Relaxed crystal structures

RbTaS3 (P63mc), relaxed in r2SCAN+rVV10:
{"group": "P6_3mc", "cell": {"a": 7.057, "c": 5.982}, "sites": [["Rb", "2b", "1/3", "2/3", 0], ["Ta", "2a", 0, 0, 0.2009], ["S", "6c", 0.1609, 0.8391, 0.4967]]}

BaCS3 (R3m), relaxed in r2SCAN+rVV10:
{"group": "R3m", "cell": {"a": 6.533, "c": 9.23}, "sites": [["Ba", "3a", 0, 0, 0], ["C", "3a", 0, 0, 0.3537], ["S", "9b", 0.1512, 0.8488, 0.346]]}

KInP2S6 (R3), relaxed in r2SCAN+rVV10:
{"group": "R3", "cell": {"a": 6.188, "c": 24.632}, "sites": [["In", "3a", 0, 0, 0.323], ["K", "3a", 0, 0, 0.8157], ["P", "3a", 0, 0, 0.0416], ["P", "3a", 0, 0, 0.9514], ["S", "9b", 0.2931, -0.0404, 0.0631], ["S", "9b", 0.3147, 0.3131, 0.9273]]}

TaSeS3 (P-1), relaxed in r2SCAN+rVV10:
{"group": "P-1", "cell": {"a": 5.543, "b": 7.094, "c": 6.311, "alpha": 100.76, "beta": 91.65, "gamma": 112.75}, "sites": [["Ta", "2i", 0.0007, 0.0002, 0.229], ["S", "2i", 0.3892, 0.1846, 0.0479], ["S", "2i", 0.1146, 0.3171, 0.0691], ["S", "2i", 0.2168, 0.2896, 0.5671], ["Se", "2i", 0.7866, 0.192, 0.5331]]}

VSeS3 (P-1), relaxed in r2SCAN+rVV10:
{"group": "P-1", "cell": {"a": 5.546, "b": 6.924, "c": 6.218, "alpha": 100.87, "beta": 92.15, "gamma": 113.8}, "sites": [["V", "2i", 0.001, 0.0005, 0.2428], ["S", "2i", 0.372, 0.173, 0.0477], ["S", "2i", 0.1036, 0.3032, 0.0667], ["S", "2i", 0.2217, 0.2896, 0.5695], ["Se", "2i", 0.7956, 0.1911, 0.531]]}

NbSeS3 (P-1), relaxed in r2SCAN+rVV10:
{"group": "P-1", "cell": {"a": 5.551, "b": 7.093, "c": 6.348, "alpha": 100.76, "beta": 91.75, "gamma": 112.73}, "sites": [["Nb", "2i", 0.0007, 0.0002, 0.2279], ["S", "2i", 0.3905, 0.1877, 0.0489], ["S", "2i", 0.117, 0.318, 0.0692], ["S", "2i", 0.2153, 0.2894, 0.5669], ["Se", "2i", 0.7884, 0.194, 0.5329]]}

BaTaS3 (P63/mmc), relaxed in r2SCAN+rVV10:
{"group": "P6_3/mmc", "cell": {"a": 6.869, "c": 5.675}, "sites": [["Ba", "2c", "1/3", "2/3", 0.25], ["Ta", "2a", 0, 0, 0], ["S", "6h", 0.8292, 0.6584, 0.25]]}

NbSeS3 (P1), relaxed in r2SCAN+rVV10:
{"group": "P1", "cell": {"a": 5.495, "b": 7.162, "c": 6.334, "alpha": 102.46, "beta": 89.32, "gamma": 112.01}, "sites": [["Nb", "1a", 0, 0, 0.265], ["Nb", "1a", -0.0014, -0.0011, 0.731], ["S", "1a", 0.3761, 0.1747, 0.0358], ["S", "1a", 0.6227, 0.8216, 0.9606], ["S", "1a", 0.086, 0.29, 0.0678], ["S", "1a", 0.9142, 0.7073, 0.9281], ["Se", "1a", 0.2346, 0.3322, 0.5776], ["Se", "1a", 0.772, 0.1952, 0.5479], ["S", "1a", 0.7931, 0.6883, 0.4229], ["S", "1a", 0.1992, 0.8093, 0.4493]]}

CsTaS3 (P63mc), relaxed in r2SCAN+rVV10:
{"group": "P6_3mc", "cell": {"a": 7.275, "c": 5.995}, "sites": [["Cs", "2b", "1/3", "2/3", 0], ["Ta", "2a", 0, 0, 0.2032], ["S", "6c", 0.1561, 0.8439, 0.4997]]}
